Relaxed crystal structures

Bi3In5O12 (Ia-3d), relaxed in r2SCANh:
{"group": "Ia-3d", "cell": {"a": 13.203}, "sites": [["Bi", "24c", 0.125, 0, 0.25], ["In", "16a", 0, 0, 0], ["In", "24d", 0.375, 0, 0.25], ["O", "96h", 0.024, 0.0607, 0.6505]]}

Bi12AuIn19O48 (P1), relaxed in r2SCANh:
{"group": "P1", "cell": {"a": 11.541, "b": 18.942, "c": 18.78, "alpha": 59.94, "beta": 35.3, "gamma": 35.05}, "sites": [["Bi", "1a", 0.265, 0.375, 0.125], ["Bi", "1a", 0.7981, 0.6414, 0.8558], ["Bi", "1a", 0.2964, 0.7392, 0.3604], ["Bi", "1a", 0.7295, 0.2646, 0.6362], ["Bi", "1a", 0.7298, 0.1403, 0.3946], ["Bi", "1a", 0.2725, 0.8728, 0.6297], ["Bi", "1a", 0.6677, 0.2935, 0.146], ["Bi", "1a", 0.3096, 0.7274, 0.8656], ["Bi", "1a", 0.762, 0.3776, 0.2394], ["Bi", "1a", 0.2822, 0.6277, 0.7468], ["Bi", "1a", 0.2809, 0.1264, 0.7482], ["Bi", "1a", 0.6873, 0.9081, 0.2732], ["Au", "1a", 0.0159, 0.0028, -0.0108], ["In", "1a", 0.482, 0.5262, 0.5045], ["In", "1a", -0.0412, 0.0328, 0.5124], ["In", "1a", 0.5236, 0.0182, -0.0156], ["In", "1a", 0.0029, 0.5245, 0.0005], ["In", "1a", 0.5223, 0.4961, -0.0055], ["In", "1a", 0.0109, 0.5186, 0.4877], ["In", "1a", 0.509, 0.019, 0.4902], ["In", "1a", 0.7201, 0.6554, 0.375], ["In", "1a", 0.1963, 0.4257, 0.6282], ["In", "1a", 0.6991, 0.7887, 0.1413], ["In", "1a", 0.1474, 0.31, 0.8994], ["In", "1a", 0.2385, 0.9061, 0.1166], ["In", "1a", 0.7565, 0.1471, 0.8598], ["In", "1a", 0.2161, 0.2757, 0.3827], ["In", "1a", 0.7456, 0.7645, 0.6263], ["In", "1a", 0.287, 0.6367, 0.2265], ["In", "1a", 0.7735, 0.3949, 0.7521], ["In", "1a", 0.6728, 0.912, 0.7963], ["In", "1a", 0.2759, 0.1429, 0.2337], ["O", "1a", 0.75, 0.6948, 0.97], ["O", "1a", 0.2487, 0.3496, 0.0293], ["O", "1a", 0.4483, 0.0868, 0.376], ["O", "1a", 0.5454, 0.943, 0.6118], ["O", "1a", 0.6342, 0.6545, 0.523], ["O", "1a", 0.3773, 0.3946, 0.4533], ["O", "1a", 0.0666, 0.7096, 0.0689], ["O", "1a", 1.0196, 0.2776, 0.8941], ["O", "1a", 0.2379, 0.8708, 0.0268], ["O", "1a", 0.7628, 0.1459, 0.9678], ["O", "1a", 0.854, 0.8156, 0.9717], ["O", "1a", 0.1405, 0.2396, 0.0294], ["O", "1a", 0.4585, 0.8518, 0.4048], ["O", "1a", 0.5262, 0.2099, 0.569], ["O", "1a", 0.6844, 0.459, 0.5464], ["O", "1a", 0.2683, 0.6137, 0.4606], ["O", "1a", 0.6357, 0.7274, 0.6136], ["O", "1a", 0.3564, 0.3205, 0.3617], ["O", "1a", -0.0277, 0.7088, 0.7224], ["O", "1a", 0.9972, 0.3376, 0.297], ["O", "1a", 0.6799, 0.1576, 0.6828], ["O", "1a", 0.1785, 0.9464, 0.3412], ["O", "1a", 0.6096, 0.5371, 0.0273], ["O", "1a", 0.6122, 0.3759, 0.9263], ["O", "1a", 0.7184, 0.672, 0.7527], ["O", "1a", 0.4859, 0.2587, 0.1861], ["O", "1a", 0.7735, 0.8386, 0.3835], ["O", "1a", 0.2902, 0.1997, 0.5647], ["O", "1a", 0.2152, 0.4055, 0.8584], ["O", "1a", 0.7972, 0.6353, 0.1477], ["O", "1a", 0.903, 0.8994, 0.7692], ["O", "1a", 0.1585, 0.1438, 0.1913], ["O", "1a", 0.1813, 0.0859, 0.3864], ["O", "1a", 0.7666, 0.972, 0.6401], ["O", "1a", 0.8951, 0.9832, 0.8547], ["O", "1a", 0.2954, 0.0109, 0.024], ["O", "1a", 0.4291, 0.4684, 0.8085], ["O", "1a", 0.5341, 0.6053, 0.2057], ["O", "1a", 0.7579, 0.4956, 0.7976], ["O", "1a", 0.2501, 0.4991, 0.191], ["O", "1a", 0.8013, 0.9685, 0.0864], ["O", "1a", 0.2425, 0.0332, 0.8832], ["O", "1a", 0.3847, 0.4291, 0.6169], ["O", "1a", 0.5545, 0.6307, 0.3954], ["O", "1a", 0.6297, 0.5556, 0.6949], ["O", "1a", 0.3912, 0.4827, 0.282], ["O", "1a", 0.002, 0.1332, 0.6681], ["O", "1a", 0.9611, 0.9464, 0.3146]]}

Bi3In5O12 (I41cd), no spin, relaxed in r2SCANh:
{"group": "I4_1cd", "cell": {"a": 13.281, "c": 13.378}, "sites": [["Bi", "8a", 0, 0, 0], ["Bi", "16b", 0.1191, 0.2401, 0.1253], ["In", "8a", 0, 0, 0.2576], ["In", "16b", 0.0067, 0.2549, 0.3911], ["In", "16b", 0.128, 0.2491, 0.6491], ["O", "16b", 0.024, 0.1995, 0.5462], ["O", "16b", 0.0318, 0.3173, 0.7472], ["O", "16b", 0.0346, 0.0991, 0.8714], ["O", "16b", 0.0754, 0.4004, 0.4197], ["O", "16b", 0.1338, 0.2925, 0.9622], ["O", "16b", 0.1603, 0.2359, 0.3381]]}

Bi12In19ReO48 (C2), relaxed in r2SCANh:
{"group": "I2", "cell": {"a": 13.273, "b": 13.409, "c": 13.224, "beta": 89.66}, "sites": [["Re", "2a", 0, 0.2548, 0], ["Bi", "2a", 0, -0.0007, 0], ["Bi", "2b", 0.5, 0.2521, 0], ["Bi", "2a", 0, 0.5025, 0], ["Bi", "2b", 0.5, 0.7481, 0], ["In", "2b", 0.5, 0.507, 0], ["In", "2a", 0, 0.7573, 0], ["In", "2b", 0.5, 0.0084, 0], ["Bi", "4c", 0.2508, 0.1234, 0.1198], ["Bi", "4c", 0.618, 0.3732, 0.7556], ["Bi", "4c", 0.7581, 0.625, 0.1217], ["Bi", "4c", 0.3796, 0.8749, 0.7649], ["In", "4c", 0.2551, 0.3902, 0.0117], ["In", "4c", 0.5063, 0.6447, 0.7425], ["In", "4c", 0.7443, 0.8908, 0.0021], ["In", "4c", 0.4884, 0.1423, 0.7462], ["In", "4c", 0.2504, 0.6491, 0.1289], ["In", "4c", 0.6249, 0.8994, 0.7404], ["In", "4c", 0.7608, 0.1516, 0.1252], ["In", "4c", 0.371, 0.4016, 0.7509], ["O", "4c", 0.2002, 0.544, 0.0284], ["O", "4c", 0.5245, 0.7964, 0.7983], ["O", "4c", 0.7968, 0.0448, 0.0188], ["O", "4c", 0.4739, 0.2975, 0.8004], ["O", "4c", 0.3184, 0.7479, 0.0331], ["O", "4c", 0.5217, 0.9981, 0.6854], ["O", "4c", 0.6849, 0.2472, 0.0314], ["O", "4c", 0.4622, 0.5036, 0.6799], ["O", "4c", 0.0979, 0.8717, 0.0384], ["O", "4c", 0.537, 0.1226, 0.9011], ["O", "4c", 0.9063, 0.3692, -0.0175], ["O", "4c", 0.467, 0.6203, 0.9006], ["O", "4c", 0.4016, 0.4179, 0.0763], ["O", "4c", 0.5765, 0.6764, 0.5887], ["O", "4c", 0.5985, 0.9193, 0.0752], ["O", "4c", 0.4223, 0.1709, 0.5996], ["O", "4c", 0.2995, 0.9623, 0.1382], ["O", "4c", 0.6302, 0.2116, 0.7044], ["O", "4c", 0.7142, 0.4584, 0.1333], ["O", "4c", 0.3573, 0.707, 0.7301], ["O", "4c", 0.2424, 0.3335, 0.1671], ["O", "4c", 0.659, 0.5926, 0.7598], ["O", "4c", 0.7666, 0.8424, 0.1556], ["O", "4c", 0.3352, 0.0907, 0.7679]]}

Bi12In19GaO48 (C2), no spin, relaxed in r2SCANh:
{"group": "I2", "cell": {"a": 13.27, "b": 13.259, "c": 13.277, "beta": 90.26}, "sites": [["Ga", "2a", 0, 0.2614, 0], ["Bi", "2a", 0, 0.0059, 0], ["Bi", "2b", 0.5, 0.2509, 0], ["Bi", "2a", 0, 0.4955, 0], ["Bi", "2b", 0.5, 0.7493, 0], ["In", "2b", 0.5, 0.5064, 0], ["In", "2a", 0, 0.7594, 0], ["In", "2b", 0.5, 0.0078, 0], ["Bi", "4c", 0.2371, 0.1306, 0.1197], ["Bi", "4c", 0.6203, 0.376, 0.7597], ["Bi", "4c", 0.7619, 0.6272, 0.1207], ["Bi", "4c", 0.3775, 0.8769, 0.7629], ["In", "4c", 0.2516, 0.3894, 0.0057], ["In", "4c", 0.5031, 0.6449, 0.7439], ["In", "4c", 0.7475, 0.8921, 0.0032], ["In", "4c", 0.4948, 0.141, 0.7456], ["In", "4c", 0.2494, 0.646, 0.1277], ["In", "4c", 0.6267, 0.8986, 0.7512], ["In", "4c", 0.7519, 0.1481, 0.1274], ["In", "4c", 0.3729, 0.4007, 0.7512], ["O", "4c", 0.1947, 0.5432, 0.0248], ["O", "4c", 0.5216, 0.798, 0.8036], ["O", "4c", 0.8067, 0.0482, 0.0224], ["O", "4c", 0.4776, 0.2975, 0.8007], ["O", "4c", 0.3171, 0.7474, 0.0342], ["O", "4c", 0.5292, 0.9959, 0.6827], ["O", "4c", 0.6819, 0.2467, 0.0322], ["O", "4c", 0.4683, 0.4996, 0.6827], ["O", "4c", 0.0985, 0.8721, 0.0414], ["O", "4c", 0.5364, 0.1223, 0.9015], ["O", "4c", 0.9051, 0.36, 0.0357], ["O", "4c", 0.464, 0.6208, 0.901], ["O", "4c", 0.397, 0.4219, 0.0754], ["O", "4c", 0.5627, 0.6803, 0.5947], ["O", "4c", 0.6035, 0.9227, 0.0739], ["O", "4c", 0.4266, 0.17, 0.6001], ["O", "4c", 0.2926, 0.9665, 0.1358], ["O", "4c", 0.6381, 0.2093, 0.7134], ["O", "4c", 0.712, 0.4607, 0.1355], ["O", "4c", 0.3567, 0.7098, 0.7216], ["O", "4c", 0.2337, 0.3371, 0.16], ["O", "4c", 0.6568, 0.5927, 0.7613], ["O", "4c", 0.7679, 0.8399, 0.1565], ["O", "4c", 0.3406, 0.0887, 0.7651]]}

TlBi11In20O48 (C2), relaxed in r2SCANh:
{"group": "I2", "cell": {"a": 13.3, "b": 13.337, "c": 13.246, "beta": 90.33}, "sites": [["Tl", "2a", 0, 0.0084, 0], ["In", "2a", 0, 0.2566, 0], ["Bi", "2b", 0.5, 0.2507, 0], ["Bi", "2a", 0, 0.5019, 0], ["Bi", "2b", 0.5, 0.7494, 0], ["In", "2b", 0.5, 0.5075, 0], ["In", "2a", 0, 0.7665, 0], ["In", "2b", 0.5, 0.0068, 0], ["Bi", "4c", 0.243, 0.1211, 0.1158], ["Bi", "4c", 0.6175, 0.3755, 0.7573], ["Bi", "4c", 0.7619, 0.6268, 0.1171], ["Bi", "4c", 0.3822, 0.8739, 0.758], ["In", "4c", 0.2554, 0.3915, 0.0075], ["In", "4c", 0.5063, 0.6377, 0.7429], ["In", "4c", 0.7453, 0.8904, 0.0085], ["In", "4c", 0.4941, 0.1417, 0.744], ["In", "4c", 0.2502, 0.6493, 0.13], ["In", "4c", 0.6288, 0.8999, 0.7489], ["In", "4c", 0.7479, 0.1507, 0.1306], ["In", "4c", 0.3702, 0.399, 0.7518], ["O", "4c", 0.1983, 0.5465, 0.0256], ["O", "4c", 0.526, 0.7939, 0.7932], ["O", "4c", 0.7926, 0.0452, 0.0283], ["O", "4c", 0.4762, 0.2964, 0.7997], ["O", "4c", 0.3177, 0.7472, 0.0333], ["O", "4c", 0.5305, 0.9973, 0.6821], ["O", "4c", 0.6808, 0.2487, 0.0332], ["O", "4c", 0.4675, 0.4947, 0.6835], ["O", "4c", 0.1011, 0.8765, 0.0404], ["O", "4c", 0.5361, 0.1213, 0.9013], ["O", "4c", 0.9011, 0.3702, 0.0325], ["O", "4c", 0.4659, 0.6216, 0.8999], ["O", "4c", 0.4006, 0.421, 0.0766], ["O", "4c", 0.5685, 0.6492, 0.587], ["O", "4c", 0.5972, 0.9158, 0.0766], ["O", "4c", 0.426, 0.1724, 0.5969], ["O", "4c", 0.2968, 0.9637, 0.1321], ["O", "4c", 0.6348, 0.2113, 0.7094], ["O", "4c", 0.7091, 0.4626, 0.1333], ["O", "4c", 0.3674, 0.7117, 0.7052], ["O", "4c", 0.2355, 0.3374, 0.1599], ["O", "4c", 0.6602, 0.5879, 0.7609], ["O", "4c", 0.7632, 0.8347, 0.1617], ["O", "4c", 0.3418, 0.0889, 0.7619]]}

AgBi11In20O48 (C2), relaxed in r2SCANh:
{"group": "I2", "cell": {"a": 13.291, "b": 13.304, "c": 13.257, "beta": 90.41}, "sites": [["Ag", "2a", 0, 0.0094, 0], ["In", "2a", 0, 0.2537, 0], ["Bi", "2b", 0.5, 0.2497, 0], ["Bi", "2a", 0, 0.4996, 0], ["Bi", "2b", 0.5, 0.7512, 0], ["In", "2b", 0.5, 0.5076, 0], ["In", "2a", 0, 0.7702, 0], ["In", "2b", 0.5, 0.0058, 0], ["Bi", "4c", 0.2369, 0.1253, 0.1189], ["Bi", "4c", 0.6114, 0.3742, 0.7508], ["Bi", "4c", 0.7626, 0.6299, 0.1178], ["Bi", "4c", 0.381, 0.8743, 0.7613], ["In", "4c", 0.2566, 0.3941, 0.0104], ["In", "4c", 0.5089, 0.6398, 0.748], ["In", "4c", 0.7491, 0.8924, 0.0049], ["In", "4c", 0.4928, 0.1395, 0.7447], ["In", "4c", 0.246, 0.6533, 0.1283], ["In", "4c", 0.628, 0.9017, 0.7524], ["In", "4c", 0.7503, 0.1487, 0.1278], ["In", "4c", 0.3693, 0.3986, 0.7577], ["O", "4c", 0.1959, 0.5481, 0.026], ["O", "4c", 0.5243, 0.7977, 0.7999], ["O", "4c", 0.8032, 0.0449, 0.0271], ["O", "4c", 0.477, 0.2947, 0.7976], ["O", "4c", 0.3187, 0.7495, 0.0342], ["O", "4c", 0.5261, 0.9938, 0.6832], ["O", "4c", 0.6807, 0.2524, 0.0372], ["O", "4c", 0.4859, 0.4851, 0.7072], ["O", "4c", 0.1094, 0.8574, 0.0685], ["O", "4c", 0.5316, 0.1208, 0.9013], ["O", "4c", 0.8992, 0.3688, 0.029], ["O", "4c", 0.4651, 0.6236, 0.9022], ["O", "4c", 0.4026, 0.4206, 0.0794], ["O", "4c", 0.5722, 0.6664, 0.6025], ["O", "4c", 0.6022, 0.92, 0.0764], ["O", "4c", 0.4277, 0.1748, 0.5983], ["O", "4c", 0.2947, 0.967, 0.1326], ["O", "4c", 0.6378, 0.2062, 0.7226], ["O", "4c", 0.7069, 0.4664, 0.1296], ["O", "4c", 0.3649, 0.7072, 0.7135], ["O", "4c", 0.2397, 0.3428, 0.1668], ["O", "4c", 0.6643, 0.5875, 0.7641], ["O", "4c", 0.7688, 0.839, 0.1583], ["O", "4c", 0.3393, 0.0887, 0.7625]]}

AgBi12In19O48 (P1), relaxed in r2SCANh:
{"group": "P1", "cell": {"a": 13.315, "b": 13.235, "c": 11.511, "alpha": 54.73, "beta": 54.88, "gamma": 89.28}, "sites": [["Ag", "1a", 0.6255, 0.8705, 0.794], ["Bi", "1a", 0.0118, -0.0098, 0.0043], ["Bi", "1a", 0.7525, 0.2494, 0.4857], ["Bi", "1a", 0.511, 0.5168, 0.0025], ["Bi", "1a", 0.2538, 0.7675, 0.4917], ["Bi", "1a", 0.9735, 0.1046, 0.2734], ["Bi", "1a", 0.7613, 0.6361, 0.2503], ["Bi", "1a", 0.3917, 0.239, 0.7516], ["Bi", "1a", 0.8747, 0.0131, 0.7534], ["Bi", "1a", 0.4959, 0.1447, 0.2363], ["Bi", "1a", 0.2443, 0.5898, 0.2945], ["Bi", "1a", 0.8881, 0.5141, 0.7408], ["Bi", "1a", 0.3348, 0.7119, 0.8008], ["In", "1a", 0.7133, 0.7669, 0.5144], ["In", "1a", 0.4809, 0.98, 0.0077], ["In", "1a", 0.2431, 0.2369, 0.52], ["In", "1a", 1.0094, 0.4703, 0.0064], ["In", "1a", 0.6007, 0.3699, 0.7755], ["In", "1a", 0.0918, 0.8642, 0.2936], ["In", "1a", 0.6108, 0.8493, 0.2803], ["In", "1a", 0.1142, 0.8489, 0.7879], ["In", "1a", 0.0957, 0.3567, 0.7857], ["In", "1a", 0.6088, 0.3474, 0.2831], ["In", "1a", 0.1104, 0.3633, 0.2899], ["In", "1a", 0.4785, 0.5846, 0.3138], ["In", "1a", 0.2219, 0.0999, 0.2935], ["In", "1a", 0.8453, 0.7312, 0.8056], ["In", "1a", 0.3394, 0.474, 0.7964], ["In", "1a", 0.9836, 0.6053, 0.2967], ["In", "1a", 0.7258, 0.1004, 0.2874], ["In", "1a", 0.3557, 0.9619, 0.8091], ["In", "1a", 0.8386, 0.2319, 0.8025], ["O", "1a", 0.4528, 0.6121, 0.1408], ["O", "1a", 0.4239, 0.2516, 0.0938], ["O", "1a", -0.0053, 0.7331, 0.5973], ["O", "1a", 0.4055, 0.6869, 0.5884], ["O", "1a", 0.982, 0.7585, 0.0892], ["O", "1a", 0.9337, 0.155, 0.0853], ["O", "1a", 0.5043, 0.1696, 0.5962], ["O", "1a", 0.9056, 0.2278, 0.5958], ["O", "1a", 0.2776, 0.5503, 0.4935], ["O", "1a", 0.2218, 0.9332, 0.4948], ["O", "1a", 0.6773, 0.5392, 1.0032], ["O", "1a", 0.3008, 0.4832, 0.9891], ["O", "1a", 0.7834, 0.4578, 0.4892], ["O", "1a", 0.7552, 0.1089, 0.438], ["O", "1a", 0.1792, 0.9571, 1.0046], ["O", "1a", 0.8044, 0.0317, 0.9854], ["O", "1a", 0.1711, 0.2222, 0.7468], ["O", "1a", 0.0952, 0.028, 0.7428], ["O", "1a", 0.793, 0.4101, 0.2205], ["O", "1a", 0.9748, 0.3436, 0.2563], ["O", "1a", 0.6512, 0.5523, 0.733], ["O", "1a", 0.5917, 0.7398, 0.7659], ["O", "1a", 0.2682, 0.854, 0.2538], ["O", "1a", 0.478, 0.9162, 0.2294], ["O", "1a", 0.6708, 0.9949, 0.8188], ["O", "1a", 0.5081, 0.1831, 0.8381], ["O", "1a", 0.9166, 0.9043, 0.3457], ["O", "1a", 0.7357, 0.7553, 0.3282], ["O", "1a", 0.1485, 0.6666, 0.8551], ["O", "1a", 0.0067, 0.489, 0.8194], ["O", "1a", 0.4349, 0.2609, 0.3318], ["O", "1a", 0.21, 0.3914, 0.37], ["O", "1a", 0.1429, 0.3653, 0.9316], ["O", "1a", 0.9079, 0.76, 0.9134], ["O", "1a", 0.5087, 0.4145, 0.4301], ["O", "1a", 0.0866, 0.154, 0.4269], ["O", "1a", 0.6731, 0.2671, 0.9161], ["O", "1a", 0.4327, 0.8651, 0.9356], ["O", "1a", 1.007, 0.6553, 0.4209], ["O", "1a", 0.6233, 0.9016, 0.4227], ["O", "1a", 0.8226, 0.9046, 0.6617], ["O", "1a", 0.4886, 0.423, 0.686], ["O", "1a", 0.1705, 0.0737, 0.1737], ["O", "1a", 0.6404, 0.7447, 0.1811], ["O", "1a", 0.3124, 0.9148, 0.6988], ["O", "1a", -0.0016, 0.396, 0.6729], ["O", "1a", 0.6741, 0.2492, 0.1729], ["O", "1a", 0.1557, 0.5821, 0.1602]]}

Bi12In19IrO48 (P1), relaxed in r2SCANh:
{"group": "P1", "cell": {"a": 13.224, "b": 13.272, "c": 11.611, "alpha": 54.24, "beta": 54.88, "gamma": 89.84}, "sites": [["Ir", "1a", 0.6075, 0.8623, 0.7901], ["Bi", "1a", 0.0006, -0.0025, 0.0022], ["Bi", "1a", 0.7223, 0.2252, 0.5542], ["Bi", "1a", 0.4984, 0.5011, 0.0071], ["Bi", "1a", 0.2418, 0.7313, 0.5574], ["Bi", "1a", 0.9679, 0.1082, 0.2946], ["Bi", "1a", 0.7445, 0.6106, 0.2917], ["Bi", "1a", 0.3459, 0.2386, 0.8039], ["Bi", "1a", 0.8677, -0.0187, 0.7707], ["Bi", "1a", 0.4788, 0.1208, 0.2699], ["Bi", "1a", 0.2508, 0.6184, 0.2806], ["Bi", "1a", 0.8648, 0.4735, 0.7851], ["Bi", "1a", 0.3471, 0.7312, 0.8187], ["In", "1a", 0.7189, 0.7671, 0.5141], ["In", "1a", 0.4812, 0.9751, 0.0449], ["In", "1a", 0.2728, 0.265, 0.5089], ["In", "1a", 0.9786, 0.4753, 0.0494], ["In", "1a", 0.6059, 0.3627, 0.7845], ["In", "1a", 0.1033, 0.8637, 0.2822], ["In", "1a", 0.6187, 0.8596, 0.2736], ["In", "1a", 0.1169, 0.8642, 0.7835], ["In", "1a", 0.1108, 0.3658, 0.7859], ["In", "1a", 0.6163, 0.3597, 0.2722], ["In", "1a", 0.1138, 0.3535, 0.2927], ["In", "1a", 0.4968, 0.609, 0.2767], ["In", "1a", 0.2055, 0.0653, 0.3233], ["In", "1a", 0.8629, 0.739, 0.7699], ["In", "1a", 0.3644, 0.4928, 0.787], ["In", "1a", 0.9923, 0.6137, 0.2872], ["In", "1a", 0.7227, 0.1029, 0.2972], ["In", "1a", 0.3643, 0.9897, 0.7937], ["In", "1a", 0.8618, 0.2318, 0.78], ["O", "1a", 0.4745, 0.6774, 0.0844], ["O", "1a", 0.428, 0.2255, 0.1035], ["O", "1a", 0.0661, 0.8326, 0.5103], ["O", "1a", 0.3973, 0.6798, 0.5664], ["O", "1a", 0.9683, 0.7452, 0.0956], ["O", "1a", 0.9391, 0.1782, 0.1012], ["O", "1a", 0.5502, 0.1791, 0.5574], ["O", "1a", 0.9012, 0.2638, 0.562], ["O", "1a", 0.2866, 0.5632, 0.468], ["O", "1a", 0.26, 0.9656, 0.4819], ["O", "1a", 0.6903, 0.5452, 0.9816], ["O", "1a", 0.3261, 0.4701, 0.9992], ["O", "1a", 0.7808, 0.4764, 0.475], ["O", "1a", 0.7427, 0.0511, 0.4901], ["O", "1a", 0.1762, 0.9586, 1.0032], ["O", "1a", 0.8304, 0.0448, 0.9931], ["O", "1a", 0.1602, 0.2186, 0.7701], ["O", "1a", 0.1084, 0.0439, 0.7394], ["O", "1a", 0.7911, 0.471, 0.1995], ["O", "1a", 1.0138, 0.3281, 0.2053], ["O", "1a", 0.6441, 0.5421, 0.7465], ["O", "1a", 0.5761, 0.723, 0.7746], ["O", "1a", 0.2902, 0.8324, 0.1947], ["O", "1a", 0.5127, 0.9648, 0.2025], ["O", "1a", 0.6399, 1.0013, 0.8075], ["O", "1a", 0.5567, 0.1893, 0.811], ["O", "1a", 0.9185, 0.8951, 0.3671], ["O", "1a", 0.7092, 0.7343, 0.3654], ["O", "1a", 0.1447, 0.6867, 0.8213], ["O", "1a", 0.0562, 0.5118, 0.8059], ["O", "1a", 0.4367, 0.2392, 0.3515], ["O", "1a", 0.2173, 0.3923, 0.3666], ["O", "1a", 0.2256, 0.3385, 0.8674], ["O", "1a", 0.9271, 0.817, 0.843], ["O", "1a", 0.4592, 0.4056, 0.4156], ["O", "1a", 0.0773, 0.1353, 0.435], ["O", "1a", 0.7276, 0.3142, 0.8581], ["O", "1a", 0.4125, 0.8258, 0.8857], ["O", "1a", 0.9956, 0.6458, 0.4363], ["O", "1a", 0.6221, 0.9023, 0.4276], ["O", "1a", 0.7979, 0.8917, 0.7048], ["O", "1a", 0.4975, 0.4193, 0.6902], ["O", "1a", 0.2307, 0.0858, 0.1154], ["O", "1a", 0.65, 0.7861, 0.1365], ["O", "1a", 0.3095, 0.9105, 0.7168], ["O", "1a", -0.006, 0.3852, 0.7091], ["O", "1a", 0.7287, 0.2903, 0.1306], ["O", "1a", 0.1449, 0.577, 0.1407]]}

Bi12In19IrO48 (R-3), relaxed in r2SCANh:
{"group": "R-3", "cell": {"a": 18.733, "c": 11.489}, "sites": [["Ir", "3a", 0, 0, 0], ["In", "3b", 0, 0, 0.5], ["In", "9e", 0.5, 0, 0], ["In", "9d", 0.5, 0, 0.5], ["In", "18f", 0.837, 0.044, 0.4086], ["In", "18f", 0.163, 0.461, 0.5888], ["Bi", "18f", 0.0059, 0.1258, 0.2399], ["Bi", "18f", 0.9911, 0.3692, 0.7559], ["O", "18f", 0.2223, 0.4227, 0.4725], ["O", "18f", 0.7123, 0.9555, 0.4012], ["O", "18f", 0.1376, 0.7217, 0.2444], ["O", "18f", 0.0715, 0.0891, 0.1184], ["O", "18f", 0.7528, 0.0343, 0.156], ["O", "18f", 0.8239, 0.6124, -0.0043], ["O", "18f", -0.0158, 0.0833, 0.6168], ["O", "18f", 0.4459, 0.2694, 0.2393]]}

AgBi12In19O48 (P-1), relaxed in r2SCANh:
{"group": "P-1", "cell": {"a": 11.422, "b": 11.478, "c": 11.718, "alpha": 110.27, "beta": 110.44, "gamma": 108.24}, "sites": [["Ag", "1a", 0, 0, 0], ["In", "1b", 0, 0, 0.5], ["In", "1c", 0, 0.5, 0], ["In", "1d", 0.5, 0, 0], ["In", "1e", 0.5, 0.5, 0], ["In", "1f", 0.5, 0, 0.5], ["In", "1g", 0, 0.5, 0.5], ["In", "1h", 0.5, 0.5, 0.5], ["In", "2i", 0.2036, 0.6016, 0.3345], ["In", "2i", 0.6144, 0.37, 0.2538], ["In", "2i", 0.3946, 0.2906, 0.6248], ["In", "2i", 0.7474, 0.8789, 0.1328], ["In", "2i", 0.8998, 0.1075, 0.7378], ["In", "2i", 0.1219, 0.7507, 0.8927], ["Bi", "2i", 0.2413, 0.3644, 0.0968], ["Bi", "2i", 0.3607, 0.1062, 0.2397], ["Bi", "2i", 0.1344, 0.2782, 0.369], ["Bi", "2i", 0.7442, 0.1357, 0.3882], ["Bi", "2i", 0.1465, 0.3697, 0.7342], ["Bi", "2i", 0.3891, 0.7546, 0.1436], ["O", "2i", 0.7078, 0.669, 0.0744], ["O", "2i", 0.681, 0.0465, 0.6892], ["O", "2i", 0.0512, 0.6923, 0.6821], ["O", "2i", 0.1145, 0.6453, 0.4589], ["O", "2i", 0.6397, 0.4431, 0.1209], ["O", "2i", 0.4527, 0.131, 0.6389], ["O", "2i", 0.3662, 0.8218, 0.5062], ["O", "2i", 0.8269, 0.5374, 0.4009], ["O", "2i", 0.532, 0.3866, 0.8405], ["O", "2i", 0.2581, 0.1754, 0.0571], ["O", "2i", 0.1374, 0.014, 0.1678], ["O", "2i", 0.0427, 0.1968, 0.1326], ["O", "2i", 0.9703, 0.4547, 0.1523], ["O", "2i", 0.4308, 0.1075, 0.8912], ["O", "2i", 0.109, 0.8896, 0.4416], ["O", "2i", 0.8059, 0.7804, 0.3888], ["O", "2i", 0.7788, 0.3831, 0.8295], ["O", "2i", 0.394, 0.8184, 0.7861], ["O", "2i", 0.6178, 0.7215, 0.5598], ["O", "2i", 0.723, 0.5278, 0.6099], ["O", "2i", 0.4878, 0.5262, 0.6839], ["O", "2i", 0.6854, 0.0711, 0.9715], ["O", "2i", 0.0449, 1.0143, 0.7028], ["O", "2i", 0.9683, 0.6921, 0.0785]]}

Bi12CuIn19O48 (P-1), relaxed in HSEsol:
{"group": "P-1", "cell": {"a": 11.391, "b": 11.435, "c": 11.462, "alpha": 109.97, "beta": 110.26, "gamma": 108.83}, "sites": [["Cu", "1a", 0, 0, 0], ["In", "1b", 0, 0, 0.5], ["In", "1c", 0, 0.5, 0], ["In", "1d", 0.5, 0, 0], ["In", "1e", 0.5, 0.5, 0], ["In", "1f", 0.5, 0, 0.5], ["In", "1g", 0, 0.5, 0.5], ["In", "1h", 0.5, 0.5, 0.5], ["In", "2i", 0.2007, 0.5965, 0.3378], ["In", "2i", 0.6179, 0.3597, 0.2406], ["In", "2i", 0.3747, 0.263, 0.6143], ["In", "2i", 0.7493, 0.8832, 0.1332], ["In", "2i", 0.8782, 0.1266, 0.7535], ["In", "2i", 0.1026, 0.743, 0.9104], ["Bi", "2i", 0.2733, 0.3734, 0.127], ["Bi", "2i", 0.3523, 0.1039, 0.2198], ["Bi", "2i", 0.1173, 0.2578, 0.3602], ["Bi", "2i", 0.7395, 0.1236, 0.3899], ["Bi", "2i", 0.1375, 0.3744, 0.7366], ["Bi", "2i", 0.3852, 0.7479, 0.1387], ["O", "2i", 0.7039, 0.6714, 0.0652], ["O", "2i", 0.6663, 0.0508, 0.7007], ["O", "2i", 0.037, 0.6771, 0.6896], ["O", "2i", 0.1125, 0.655, 0.464], ["O", "2i", 0.6447, 0.4422, 0.1123], ["O", "2i", 0.4419, 0.1186, 0.6402], ["O", "2i", 0.3573, 0.8189, 0.4926], ["O", "2i", 0.8261, 0.5305, 0.3899], ["O", "2i", 0.5286, 0.3904, 0.8305], ["O", "2i", 0.2394, 0.1591, 0.05], ["O", "2i", 0.1263, 0.0054, 0.1579], ["O", "2i", 0.0287, 0.1674, 0.1301], ["O", "2i", 0.9616, 0.4746, 0.1619], ["O", "2i", 0.442, 0.1237, 0.9129], ["O", "2i", 0.1096, 0.8967, 0.4231], ["O", "2i", 0.8132, 0.7841, 0.3833], ["O", "2i", 0.7769, 0.3897, 0.8291], ["O", "2i", 0.4, 0.828, 0.7817], ["O", "2i", 0.615, 0.7139, 0.5478], ["O", "2i", 0.725, 0.5373, 0.6223], ["O", "2i", 0.5119, 0.5715, 0.7074], ["O", "2i", 0.6938, 0.0791, 0.9747], ["O", "2i", 0.0663, 0.9658, 0.6787], ["O", "2i", 1.0081, 0.7009, 0.0446]]}
